Relaxed crystal structures

GaVO2 (R-3m), relaxed in r2SCAN:
{"group": "R-3m", "cell": {"a": 2.861, "c": 19.016}, "sites": [["Ga", "3a", 0, 0, 0], ["V", "3b", 0, 0, 0.5], ["O", "6c", 0, 0, 0.1082]]}

TlSrO2 (R-3m), relaxed in r2SCAN:
{"group": "R-3m", "cell": {"a": 3.675, "c": 17.206}, "sites": [["Sr", "3a", 0, 0, 0], ["Tl", "3b", 0, 0, 0.5], ["O", "6c", 0, 0, 0.252]]}

CdInO2 (R-3m), relaxed in r2SCAN:
{"group": "R-3m", "cell": {"a": 3.241, "c": 18.626}, "sites": [["Cd", "3a", 0, 0, 0], ["In", "3b", 0, 0, 0.5], ["O", "6c", 0, 0, 0.2284]]}

CdInO2 (R-3m), relaxed in r2SCAN:
{"group": "R-3m", "cell": {"a": 3.289, "c": 19.937}, "sites": [["Cd", "3a", 0, 0, 0], ["In", "3b", 0, 0, 0.5], ["O", "6c", 0, 0, 0.112]]}

CdCoO2 (R-3m), relaxed in r2SCAN:
{"group": "R-3m", "cell": {"a": 3.163, "c": 15.563}, "sites": [["Cd", "3a", 0, 0, 0], ["Co", "3b", 0, 0, 0.5], ["O", "6c", 0, 0, 0.2402]]}

NiAlO2 (C2/m), relaxed in r2SCAN:
{"group": "C2/m", "cell": {"a": 11.465, "b": 2.829, "c": 4.866, "beta": 98.22}, "sites": [["Ni", "4i", 0.2502, 0, 0.7152], ["Al", "2a", 0, 0, 0], ["Al", "2d", 0, 0.5, 0.5], ["O", "4i", 0.0859, 0, 0.6941], ["O", "4i", 0.4149, 0, 0.8038]]}

NiCrO2 (P21/m), relaxed in r2SCAN:
{"group": "P2_1/m", "cell": {"a": 5.055, "b": 2.979, "c": 5.962, "beta": 106.43}, "sites": [["Ni", "2e", 0.1949, 0.25, 0.0026], ["Cr", "2e", 0.7485, 0.25, 0.4914], ["O", "2e", 0.1398, 0.25, 0.6816], ["O", "2e", 0.3482, 0.25, 0.3252]]}

MgInO2 (R-3m), relaxed in r2SCAN+U:
{"group": "R-3m", "cell": {"a": 3.187, "c": 18.308}, "sites": [["In", "3a", 0, 0, 0], ["Mg", "3b", 0, 0, 0.5], ["O", "6c", 0, 0, 0.1099]]}

CoAlO2 (R-3m), relaxed in r2SCAN:
{"group": "R-3m", "cell": {"a": 2.826, "c": 17.176}, "sites": [["Co", "3a", 0, 0, 0], ["Al", "3b", 0, 0, 0.5], ["O", "6c", 0, 0, 0.1102]]}

NiCoO2 (C2/m), relaxed in r2SCAN:
{"group": "C2/m", "cell": {"a": 11.373, "b": 2.82, "c": 4.832, "beta": 98.2}, "sites": [["Ni", "4i", 0.2502, 0, 0.7231], ["Co", "2a", 0, 0, 0], ["Co", "2d", 0, 0.5, 0.5], ["O", "4i", 0.0875, 0, 0.6932], ["O", "4i", 0.4129, 0, 0.8039]]}

NiCoO2 (R-3m), relaxed in r2SCAN+U:
{"group": "R-3m", "cell": {"a": 2.808, "c": 17.11}, "sites": [["Ni", "3a", 0, 0, 0], ["Co", "3b", 0, 0, 0.5], ["O", "6c", 0, 0, 0.1091]]}

CoO (R-3m), relaxed in r2SCAN:
{"group": "R-3m", "cell": {"a": 2.816, "c": 17.066}, "sites": [["Co", "3a", 0, 0, 0], ["Co", "3b", 0, 0, 0.5], ["O", "6c", 0, 0, 0.1089]]}

CdAlO2 (R-3m), relaxed in r2SCAN+U:
{"group": "R-3m", "cell": {"a": 2.897, "c": 19.431}, "sites": [["Cd", "3a", 0, 0, 0], ["Al", "3b", 0, 0, 0.5], ["O", "6c", 0, 0, 0.1176]]}
